Relaxed structures from a DFT study of the reaction Cu(acac)2* → Cu(CH3C(O)CHC(CH2)O)(acac)* + H* on Al-terminated θ-CuAl2(001) precovered with 21.9 Cu per nm²

They can include metastable forms and reference structures, such as a clean host or a free molecule. Learned potentials proposed many of the starting structures, and made any amorphous part.

A slab (Al80Cu70), relaxed in rev-vdW-DF2 with the first 60 atoms held:
150
Lattice="13.5152 0 0 0 13.5152 0 0 0 27.5" pbc="T T F"
Al 2.275 0.068 6
Al 5.474 0.428 6
Al 13.447 2.275 6
Al 3.131 2.635 6
Al 7.681 2.771 6
Al 10.88 3.131 6
Al 5.338 4.978 6
Al 8.537 5.338 6
Al 13.087 5.474 6
Al 2.771 5.834 6
Al 10.744 7.681 6
Al 0.428 8.041 6
Al 4.978 8.177 6
Al 8.177 8.537 6
Al 2.635 10.384 6
Al 5.834 10.744 6
Al 10.384 10.88 6
Al 0.068 11.24 6
Al 8.041 13.087 6
Al 11.24 13.447 6
Cu 0 0 7.218
Cu 9.461 1.352 7.218
Cu 5.406 2.703 7.218
Cu 1.352 4.055 7.218
Cu 10.812 5.406 7.218
Cu 6.758 6.758 7.218
Cu 2.703 8.109 7.218
Cu 12.164 9.461 7.218
Cu 8.109 10.812 7.218
Cu 4.055 12.164 7.218
Al 3.987 0.924 8.435
Al 7.186 1.284 8.435
Al 11.736 1.419 8.435
Al 1.419 1.779 8.435
Al 9.393 3.627 8.435
Al 12.591 3.987 8.435
Al 3.627 4.122 8.435
Al 6.826 4.482 8.435
Al 1.284 6.33 8.435
Al 4.482 6.69 8.435
Al 9.033 6.826 8.435
Al 12.232 7.186 8.435
Al 6.69 9.033 8.435
Al 9.889 9.393 8.435
Al 0.924 9.529 8.435
Al 4.122 9.889 8.435
Al 12.096 11.736 8.435
Al 1.779 12.096 8.435
Al 6.33 12.232 8.435
Al 9.529 12.591 8.435
Cu 0 0 9.653
Cu 9.461 1.352 9.653
Cu 5.406 2.703 9.653
Cu 1.352 4.055 9.653
Cu 10.812 5.406 9.653
Cu 6.758 6.758 9.653
Cu 2.703 8.109 9.653
Cu 12.164 9.461 9.653
Cu 8.109 10.812 9.653
Cu 4.055 12.164 9.653
Al 11.225 13.399 10.628
Al 2.244 0.019 10.68
Al 2.771 5.848 10.682
Al 0.442 8.067 10.72
Al 4.963 8.142 10.685
Al 5.83 10.811 10.732
Al 5.481 0.468 10.844
Al 3.212 2.718 10.772
Al 7.694 2.725 10.758
Al 5.499 4.962 10.808
Al 13.091 5.359 10.767
Al 8.593 5.491 10.822
Al 2.575 10.432 10.806
Al 13.488 2.26 10.906
Al 10.84 3.162 10.902
Al 10.771 7.674 10.934
Al 8.166 8.536 10.934
Al 10.353 10.811 10.909
Al 13.513 11.233 10.893
Al 8.028 13.051 10.871
Cu 2.686 8.178 12.086
Cu 4.025 12.227 12.117
Cu 9.386 1.249 12.208
Cu 5.452 2.808 12.249
Cu 1.474 3.939 12.215
Cu 10.819 5.467 12.248
Cu 12.158 9.392 12.24
Cu 7.99 10.746 12.23
Cu 0.069 13.442 12.233
Cu 6.705 6.838 12.275
Cu 3.914 5.108 12.644
Cu 13.047 6.891 12.614
Cu 5.627 9.329 12.646
Cu 2.63 1.287 12.653
Cu 7.78 4.168 12.705
Al 11.734 1.505 12.948
Cu 10.971 12.574 12.853
Al 4.857 0.636 13.537
Al 12.791 4.547 13.547
Al 1.826 6.172 13.473
Al 3.329 10.159 13.478
Al 0.737 8.86 13.606
Al 10.085 10.126 13.594
Al 7.415 1.864 13.664
Al 8.777 6.253 13.669
Al 4.525 7.395 13.697
Al 12.985 11.311 13.74
Al 6.007 11.558 13.657
Al 2.006 12.638 13.671
Al 8.558 12.743 13.724
Al 0.711 2.065 13.814
Al 10.052 3.538 13.777
Al 7.557 8.783 13.933
Al 3.42 3.197 14.004
Al 5.883 4.961 14.041
Al 11.24 7.568 13.984
Cu 12.752 0.127 14.902
Cu 10.138 0.987 14.861
Cu 12.223 2.592 15.148
Cu 0.109 6.67 15.097
Cu 7.85 4.021 15.248
Cu 2.591 8.13 15.195
Cu 4.993 9.535 15.151
Cu 1.667 10.635 15.193
Cu 10.751 12.032 15.23
Cu 4.025 12.054 15.213
Cu 6.443 13.51 15.214
Cu 3.169 1.018 15.288
Cu 1.127 4.288 15.265
Cu 3.412 5.546 15.252
Cu 5.543 2.384 15.402
Cu 9.316 8.012 15.467
Cu 7.348 6.382 15.848
Cu 11.222 9.661 15.835
Cu 8.835 10.429 15.795
Cu 9.75 5.615 15.949
Cu 12.091 4.877 15.958
Cu 0.043 8.939 16.018
Cu 1.429 12.969 16.036
Cu 8.02 1.728 16.07
Cu 5.044 7.215 16.089
Cu 6.535 11.236 16.091
Cu 1.032 1.917 16.188
Cu 10.053 3.194 16.183
Cu 12.99 11.403 16.175
Cu 8.596 12.838 16.188
Cu 7.024 8.785 16.336
Cu 3.267 3.293 16.371
Cu 5.486 4.692 16.376
Cu 11.604 7.284 16.381
